Relaxed structures: Fm-3m VH2(111) on Ima2 Ca2Al2O5(010)

10 cells of VH2(111) on 1 of Ca2Al2O5(010), with [1-21] along [001]; the film is strained by +1.8% and −2.8% in the plane and +0.3% along its normal. The learned potential PET-MAD placed the film on the substrate, for up to three pairs of terminations. DFT then relaxed up to 6 Å on each side of the interface, with the rest of the substrate held and the rest of the film rigid, and the same atoms of each slab alone.

The interface (28 Al, 28 Ca, 80 H, 70 O and 40 V atoms), relaxed in r2SCAN+rVV10:
246
Lattice="5.2142 0 0 0 14.3772 0 0 0 43.2" pbc="T T F"
O 1.18 7.242 7.423
O 1.181 14.325 7.425
O 0.648 10.782 7.77
O 2.862 2.013 8.168
O 2.862 5.177 8.161
Al 2.284 10.78 8.198
Ca 5.212 1.569 8.296
Ca 5.211 5.621 8.284
Ca 5.213 8.822 8.51
Ca 5.213 12.743 8.509
Al 2.467 0.213 8.589
Al 2.467 6.979 8.588
O 2.881 9.244 8.693
O 2.881 12.314 8.696
Al 2.478 3.597 8.822
O 0.705 3.598 9.171
O 3.99 0.144 9.689
O 3.99 7.039 9.691
O 1.393 0.234 9.997
O 1.393 6.954 9.996
O 3.278 3.597 10.415
Al 5.033 3.596 10.749
O 0.16 9.209 10.859
O 0.159 12.358 10.859
Ca 2.641 8.728 11.008
Ca 2.642 12.837 11.006
Al 0.059 7.196 11.184
Al 0.059 14.366 11.184
Ca 2.648 1.59 11.349
Ca 2.646 5.601 11.35
O 0.1 2.046 11.495
O 0.103 5.143 11.499
Al 5.027 10.783 11.555
O 3.263 10.783 11.9
O 3.935 7.336 12.47
O 3.934 14.229 12.469
O 1.328 7.34 12.585
O 1.328 14.226 12.585
O 0.645 10.783 13.14
Al 2.401 10.783 13.471
O 2.733 2.027 13.577
O 2.733 5.162 13.577
Ca 0.016 1.544 13.744
Ca 0.016 5.645 13.744
Al 2.657 0 13.872
Al 2.657 7.189 13.872
Ca 0.016 8.732 14.001
Ca 0.016 12.834 14.001
O 2.733 9.216 14.168
O 2.733 12.35 14.168
Al 2.401 3.594 14.274
O 0.645 3.594 14.605
O 1.347 0.146 15.207
O 3.955 0.146 15.233
O 1.347 7.043 15.207
O 3.955 7.043 15.233
O 3.252 3.594 15.835
Al 5.008 3.594 16.166
O 0.126 9.216 16.272
O 0.126 12.35 16.272
Ca 2.623 8.732 16.44
Ca 2.623 12.834 16.44
Al 0.05 0 16.568
Al 0.05 7.189 16.568
Ca 2.623 1.544 16.696
Ca 2.623 5.645 16.696
O 0.126 2.027 16.863
O 0.126 5.162 16.863
Al 5.008 10.783 16.969
O 3.252 10.783 17.3
O 1.347 7.335 17.928
O 3.955 7.335 17.903
O 1.347 14.231 17.928
O 3.955 14.231 17.903
O 0.645 10.783 18.531
Al 2.401 10.783 18.862
O 2.733 2.027 18.968
O 2.733 5.162 18.968
Ca 0.016 1.544 19.135
Ca 0.016 5.645 19.135
Al 2.657 0 19.263
Al 2.657 7.189 19.263
Ca 0.016 8.732 19.392
Ca 0.016 12.834 19.392
O 2.733 9.216 19.559
O 2.733 12.35 19.559
Al 2.401 3.594 19.665
O 0.645 3.594 19.996
O 1.328 0.155 20.562
O 1.324 7.052 20.553
O 3.936 0.15 20.658
O 3.926 7.031 20.696
O 3.271 3.594 21.212
Al 5.021 3.609 21.559
O 0.124 12.318 21.643
O 0.065 9.206 21.671
Ca 2.646 8.772 21.775
Ca 2.633 12.812 21.811
Al 0.076 7.154 21.956
Al 0.053 14.373 21.951
Ca 2.635 1.569 22.103
Ca 2.657 5.578 22.187
O 0.146 2.053 22.27
O 0.181 5.173 22.251
Al 4.998 10.775 22.392
O 3.237 10.793 22.708
O 1.411 7.392 23.169
O 1.375 14.219 23.174
O 4.019 14.209 23.376
O 4.032 7.248 23.527
O 0.636 10.769 23.972
O 3.054 4.708 24.282
Al 2.41 10.829 24.298
Ca 5.209 1.674 24.538
O 2.872 1.831 24.488
Al 2.539 7.452 24.514
Al 2.53 14.313 24.515
Ca 0.011 5.365 24.583
Ca 0.022 8.726 24.918
O 2.771 9.202 24.877
O 2.743 12.462 24.859
Ca 5.209 12.81 24.864
Al 2.538 3.388 25.275
O 0.817 3.494 25.523
O 1.184 0.185 25.721
O 1.335 6.866 25.668
H 4.308 0.574 26.895
H 4.383 6.423 26.873
H 1.974 2.024 27.112
H 4.404 3.485 27.067
H 1.984 4.973 27.103
H 2.016 10.699 27.101
H 4.625 12.113 27.145
H 4.648 9.263 27.175
H 2.137 8.02 27.311
H 2.089 13.363 27.296
V 1.036 0.477 27.61
V 1.004 3.501 27.637
V 1.075 6.537 27.603
V 3.66 4.958 27.848
V 3.641 2.036 27.855
V 3.812 7.778 28.003
V 1.159 9.354 28.03
V 3.696 10.69 27.965
V 1.12 12.027 28.017
V 3.757 13.58 27.997
H 0.174 1.991 28.282
H 0.194 5.018 28.275
H 2.726 0.594 28.421
H 2.719 3.503 28.421
H 2.76 6.404 28.407
H 0.287 7.858 28.484
H 2.879 9.239 28.537
H 0.142 10.681 28.544
H 2.841 12.124 28.532
H 0.24 13.521 28.479
H 1.068 3.5 29.518
H 1.081 0.641 29.574
H 3.676 2.081 29.617
H 3.681 4.916 29.609
H 1.095 6.358 29.558
H 3.709 7.804 29.741
H 3.721 10.691 29.726
H 3.701 13.576 29.734
H 1.109 9.236 29.763
H 1.102 12.144 29.753
V 0.176 2.086 30.206
V 0.18 4.917 30.196
V 2.8 6.349 30.25
V 2.792 0.651 30.257
V 2.773 3.5 30.251
V 0.206 7.776 30.292
V 2.826 9.252 30.33
V 0.218 10.69 30.325
V 2.82 12.127 30.328
V 0.196 13.598 30.295
H 4.511 0.665 30.883
H 1.885 2.076 30.864
H 4.499 3.504 30.868
H 1.888 4.927 30.86
H 4.517 6.335 30.883
H 1.93 7.79 30.884
H 4.548 9.232 30.897
H 1.932 10.69 30.911
H 4.541 12.144 30.897
H 1.922 13.586 30.885
H 2.835 0.625 32.092
H 0.228 2.062 32.092
H 2.835 3.5 32.092
H 0.228 4.938 32.092
H 2.835 6.375 32.092
H 0.228 7.813 32.092
H 2.835 9.251 32.092
H 0.228 10.689 32.092
H 2.835 12.126 32.092
H 0.228 13.564 32.092
V 4.549 0.626 32.694
V 1.942 2.064 32.694
V 4.549 3.502 32.694
V 1.942 4.939 32.694
V 4.549 6.377 32.694
V 1.942 7.815 32.694
V 4.549 9.252 32.694
V 1.942 10.69 32.694
V 4.549 12.128 32.694
V 1.942 13.566 32.694
H 1.048 0.624 33.31
H 3.655 2.062 33.31
H 1.048 3.499 33.31
H 3.655 4.937 33.31
H 1.048 6.375 33.31
H 3.655 7.812 33.31
H 1.048 9.25 33.31
H 3.655 10.688 33.31
H 1.048 12.126 33.31
H 3.655 13.563 33.31
H 4.543 0.618 34.516
H 1.936 2.055 34.516
H 4.543 3.493 34.516
H 1.936 4.931 34.516
H 4.543 6.368 34.516
H 1.936 7.806 34.516
H 4.543 9.244 34.516
H 1.936 10.681 34.516
H 4.543 12.119 34.516
H 1.936 13.557 34.516
V 1.036 0.619 35.056
V 3.643 2.056 35.056
V 1.036 3.494 35.056
V 3.643 4.932 35.056
V 1.036 6.369 35.056
V 3.643 7.807 35.056
V 1.036 9.245 35.056
V 3.643 10.682 35.056
V 1.036 12.12 35.056
V 3.643 13.558 35.056
H 2.771 0.616 35.838
H 0.164 2.054 35.838
H 2.771 3.492 35.838
H 0.164 4.929 35.838
H 2.771 6.367 35.838
H 0.164 7.805 35.838
H 2.771 9.243 35.838
H 0.164 10.68 35.838
H 2.771 12.118 35.838
H 0.164 13.556 35.838

The strained slab of Fm-3m VH2(111) alone (80 H and 40 V atoms), relaxed in r2SCAN+rVV10:
120
Lattice="5.2142 0 0 0 14.3772 0 0 0 22.4" pbc="T T F"
H 4.556 0.625 6.797
H 1.948 2.063 6.797
H 4.556 3.501 6.797
H 1.948 4.938 6.797
H 4.556 6.376 6.797
H 1.948 7.814 6.797
H 4.556 9.252 6.797
H 1.948 10.689 6.797
H 4.556 12.127 6.797
H 1.948 13.565 6.797
V 1.062 0.626 7.627
V 3.669 2.063 7.627
V 1.062 3.501 7.627
V 3.669 4.939 7.627
V 1.062 6.376 7.627
V 3.669 7.814 7.627
V 1.062 9.252 7.627
V 3.669 10.69 7.627
V 1.062 12.127 7.627
V 3.669 13.565 7.627
H 2.767 0.625 8.165
H 0.16 2.063 8.166
H 2.767 3.501 8.166
H 0.16 4.939 8.165
H 2.767 6.376 8.165
H 0.16 7.814 8.165
H 2.767 9.252 8.165
H 0.16 10.689 8.165
H 2.767 12.127 8.166
H 0.16 13.565 8.165
H 1.075 0.627 9.377
H 3.682 2.064 9.377
H 1.075 3.502 9.377
H 3.682 4.94 9.377
H 1.075 6.378 9.377
H 3.682 7.815 9.377
H 1.075 9.253 9.377
H 3.682 10.691 9.377
H 1.075 12.129 9.377
H 3.682 13.566 9.377
V 2.784 0.627 9.989
V 0.177 2.065 9.989
V 2.784 3.502 9.989
V 0.177 4.94 9.989
V 2.784 6.378 9.989
V 0.177 7.816 9.989
V 2.784 9.253 9.989
V 0.177 10.691 9.989
V 2.784 12.129 9.989
V 0.177 13.566 9.989
H 4.501 0.627 10.596
H 1.894 2.065 10.596
H 4.501 3.503 10.596
H 1.894 4.941 10.596
H 4.501 6.378 10.596
H 1.894 7.816 10.596
H 4.501 9.254 10.596
H 1.894 10.691 10.596
H 4.501 12.129 10.596
H 1.894 13.567 10.596
H 2.807 0.627 11.803
H 0.2 2.065 11.803
H 2.807 3.502 11.803
H 0.2 4.94 11.803
H 2.807 6.378 11.803
H 0.2 7.816 11.803
H 2.807 9.253 11.803
H 0.2 10.691 11.803
H 2.807 12.129 11.803
H 0.2 13.566 11.803
V 4.521 0.629 12.406
V 1.914 2.066 12.406
V 4.521 3.504 12.406
V 1.914 4.942 12.406
V 4.521 6.379 12.406
V 1.914 7.817 12.406
V 4.521 9.255 12.406
V 1.914 10.693 12.406
V 4.521 12.13 12.406
V 1.914 13.568 12.406
H 1.02 0.626 13.022
H 3.627 2.064 13.022
H 1.02 3.502 13.022
H 3.627 4.939 13.022
H 1.02 6.377 13.022
H 3.627 7.815 13.022
H 1.02 9.252 13.022
H 3.627 10.69 13.022
H 1.02 12.128 13.022
H 3.627 13.566 13.022
H 4.515 0.62 14.227
H 1.908 2.058 14.227
H 4.515 3.495 14.227
H 1.908 4.933 14.227
H 4.515 6.371 14.227
H 1.908 7.809 14.227
H 4.515 9.246 14.227
H 1.908 10.684 14.227
H 4.515 12.122 14.227
H 1.908 13.559 14.227
V 1.008 0.621 14.767
V 3.615 2.059 14.767
V 1.008 3.496 14.767
V 3.615 4.934 14.767
V 1.008 6.372 14.767
V 3.615 7.809 14.767
V 1.008 9.247 14.767
V 3.615 10.685 14.767
V 1.008 12.123 14.767
V 3.615 13.56 14.767
H 2.743 0.619 15.549
H 0.136 2.057 15.549
H 2.743 3.494 15.549
H 0.136 4.932 15.549
H 2.743 6.37 15.549
H 0.136 7.807 15.549
H 2.743 9.245 15.549
H 0.136 10.683 15.549
H 2.743 12.12 15.549
H 0.136 13.558 15.549
